Relaxed structures from a DFT study of gaseous ZnCl(acac); name: (acetylacetonato)chlorozinc

They can include metastable forms and fragments. An ion may have rearranged or come apart. Learned potentials proposed many of the starting structures.

The neutral form of ZnCl(acac) (5 C, 1 Cl, 7 H, 2 O and 1 Zn atoms, singlet), relaxed in ωB97X-D3(BJ):
16
pbc="F F F"
Zn -1.861 -0.79 1.579
Cl -3.406 -1.448 2.875
C 2.081 -1.583 0.355
C 0.732 -0.917 0.438
O -0.074 -1.438 1.284
C 0.451 0.191 -0.383
C -0.761 0.906 -0.41
C -0.913 2.078 -1.344
O -1.789 0.651 0.306
H 2.743 -1.107 -0.38
H 1.938 -2.642 0.093
H 2.552 -1.556 1.35
H 1.241 0.524 -1.056
H -1.148 2.976 -0.751
H -1.772 1.895 -2.008
H -0.014 2.26 -1.946

The cation of ZnCl(acac) (5 C, 1 Cl, 7 H, 2 O and 1 Zn atoms, charge +1, doublet), relaxed in ωB97X-D3(BJ):
16
pbc="F F F"
Zn 1.013 -2.514 -0.067
Cl 1.796 -4.435 -0.115
C -1.622 0.158 2.102
C -0.665 -0.347 1.076
O -0.252 -1.516 1.12
C -0.233 0.583 0.017
C 0.698 0.26 -1.079
C 1.019 1.332 -2.064
O 1.205 -0.868 -1.186
H -1.188 1.032 2.616
H -2.546 0.503 1.607
H -1.855 -0.63 2.829
H -0.638 1.6 0.047
H 1.71 0.956 -2.829
H 1.468 2.192 -1.539
H 0.09 1.693 -2.536

The anion of ZnCl(acac) (5 C, 1 Cl, 7 H, 2 O and 1 Zn atoms, charge -1, doublet), relaxed in ωB97X-D3(BJ):
16
pbc="F F F"
Zn -1.797 -0.765 1.524
Cl -3.395 -1.451 2.862
C 2.092 -1.592 0.359
C 0.739 -0.934 0.45
O -0.076 -1.515 1.352
C 0.41 0.173 -0.35
C -0.78 0.918 -0.412
C -0.923 2.09 -1.348
O -1.885 0.687 0.324
H 2.739 -1.103 -0.387
H 1.992 -2.66 0.087
H 2.607 -1.566 1.339
H 1.203 0.509 -1.028
H -1.152 3.016 -0.786
H -1.767 1.932 -2.048
H -0.009 2.26 -1.939
